Relaxed structures: Pm-3m FeRh(110) on I4/mmm XeF2(101)

4 cells of FeRh(110) on 3 of XeF2(101), with [1-1-2] along [1-3-1]; the film is strained by +3.4% and −3.5% in the plane and +0.1% along its normal. The learned potential PET-MAD placed the film on the substrate, for up to three pairs of terminations. DFT then relaxed up to 6 Å on each side of the interface, with the rest of the substrate held and the rest of the film rigid, and the same atoms of each slab alone.

The interface (36 F, 24 Fe, 24 Rh and 18 Xe atoms), relaxed in r2SCAN+rVV10:
102
Lattice="6.169 4.0714 0 -6.169 4.0714 0 0 0 48" pbc="T T F"
F -2.081 3.409 7.33
F 2.031 3.409 7.33
F -0.025 7.48 7.33
Xe -2.077 1.685 8.387
Xe 2.036 1.685 8.387
Xe -0.021 5.757 8.387
F -4.128 4.013 9.429
F -0.015 4.013 9.429
F 4.097 4.013 9.429
F -0.006 1.534 10.945
F -2.062 5.605 10.945
F 2.05 5.605 10.945
Xe -2.061 3.882 12.017
Xe 2.052 3.882 12.017
Xe -0.005 7.954 12.017
F -2.056 2.16 13.081
F 2.056 2.16 13.081
F 0 6.231 13.081
F -4.113 3.657 14.587
F 0 3.657 14.587
F 4.113 3.657 14.587
Xe 0 1.911 15.609
Xe -2.056 5.983 15.609
Xe 2.056 5.983 15.609
F 0 0.166 16.63
F -2.056 4.237 16.63
F 2.056 4.237 16.63
F -2.056 1.663 18.137
F 2.056 1.663 18.137
F 0 5.734 18.137
Xe -4.113 3.989 19.158
Xe 0 3.989 19.158
Xe 4.113 3.989 19.158
F 0 2.243 20.18
F -2.056 6.314 20.18
F 2.056 6.314 20.18
F -2.056 3.74 21.686
F 2.056 3.74 21.686
F 0 7.811 21.686
Xe 2.132 2 22.689
Xe -0.01 6.06 22.715
Xe -2.143 2.043 22.758
F -3.959 4.282 23.598
F 0.028 4.34 23.736
F 3.921 4.405 23.811
F -2.186 5.931 25.406
F -0.519 2.109 25.725
Xe 0.138 0.209 25.76
F 0.882 6.473 25.777
Xe 2.325 3.954 27.094
Xe -1.403 5.043 27.405
F -1.939 1.996 28.12
F 0.548 1.374 28.413
F -4.39 3.088 28.402
Fe -2.091 2.302 29.847
Fe 0.966 6.366 29.841
Fe 1.005 2.341 29.887
Fe -2.077 6.384 29.856
Rh 2.524 4.283 30.055
Rh 5.623 4.305 30.132
Rh -0.578 4.373 30.093
Rh -3.604 4.387 30.16
Fe 4.078 4.355 32.048
Rh -0.543 2.332 32.09
Rh 2.553 2.323 32.104
Fe -2.09 4.347 32.086
Fe -5.172 4.351 32.074
Fe 1.006 4.352 32.056
Rh -0.547 6.385 32.096
Rh 2.535 6.37 32.078
Fe -2.087 2.315 34.179
Fe 1 2.318 34.179
Rh -3.632 4.349 34.192
Rh -0.539 4.353 34.192
Rh 2.546 4.354 34.191
Rh 5.625 4.354 34.188
Fe -2.082 6.389 34.182
Fe 0.999 6.385 34.178
Rh -0.541 2.313 36.286
Rh 2.543 2.313 36.286
Fe -5.168 4.348 36.286
Fe -2.084 4.348 36.286
Fe 1.001 4.348 36.286
Fe 4.085 4.348 36.286
Rh -0.541 6.384 36.286
Rh 2.543 6.384 36.286
Fe -2.084 2.313 38.399
Fe 1.001 2.313 38.399
Rh -3.626 4.348 38.399
Rh -0.541 4.348 38.399
Rh 2.543 4.348 38.399
Rh 5.628 4.348 38.399
Fe -2.084 6.384 38.399
Fe 1.001 6.384 38.399
Rh -0.541 2.313 40.511
Rh 2.543 2.313 40.511
Fe -5.168 4.348 40.511
Fe -2.084 4.348 40.511
Fe 1.001 4.348 40.511
Fe 4.085 4.348 40.511
Rh -0.541 6.384 40.511
Rh 2.543 6.384 40.511

The strained slab of Pm-3m FeRh(110) alone (24 Fe and 24 Rh atoms), relaxed in r2SCAN+rVV10:
48
Lattice="6.169 4.0714 0 -6.169 4.0714 0 0 0 24" pbc="T T F"
Fe -1.874 2.004 6.668
Fe 1.21 2.004 6.668
Fe -1.874 6.075 6.668
Fe 1.21 6.075 6.668
Rh -3.411 4.039 6.86
Rh -0.327 4.039 6.86
Rh 2.758 4.039 6.86
Rh 5.842 4.039 6.86
Fe -4.955 4.037 8.823
Fe -1.87 4.037 8.823
Fe 1.214 4.037 8.823
Fe 4.299 4.037 8.823
Rh -0.329 2.003 8.86
Rh 2.756 2.003 8.86
Rh -0.329 6.074 8.86
Rh 2.756 6.074 8.86
Fe -1.871 2.007 10.959
Fe 1.213 2.007 10.959
Rh -3.413 4.042 10.951
Rh -0.328 4.042 10.951
Rh 2.756 4.042 10.951
Rh 5.84 4.042 10.951
Fe -1.871 6.079 10.959
Fe 1.213 6.079 10.959
Rh -0.329 2.007 13.056
Rh 2.756 2.007 13.056
Fe -4.956 4.043 13.056
Fe -1.871 4.043 13.056
Fe 1.213 4.043 13.056
Fe 4.298 4.043 13.056
Rh -0.329 6.079 13.056
Rh 2.756 6.079 13.056
Fe -1.871 2.007 15.168
Fe 1.213 2.007 15.168
Rh -3.413 4.043 15.168
Rh -0.329 4.043 15.168
Rh 2.756 4.043 15.168
Rh 5.84 4.043 15.168
Fe -1.871 6.079 15.168
Fe 1.213 6.079 15.168
Rh -0.329 2.007 17.281
Rh 2.756 2.007 17.281
Fe -4.956 4.043 17.281
Fe -1.871 4.043 17.281
Fe 1.213 4.043 17.281
Fe 4.298 4.043 17.281
Rh -0.329 6.079 17.281
Rh 2.756 6.079 17.281
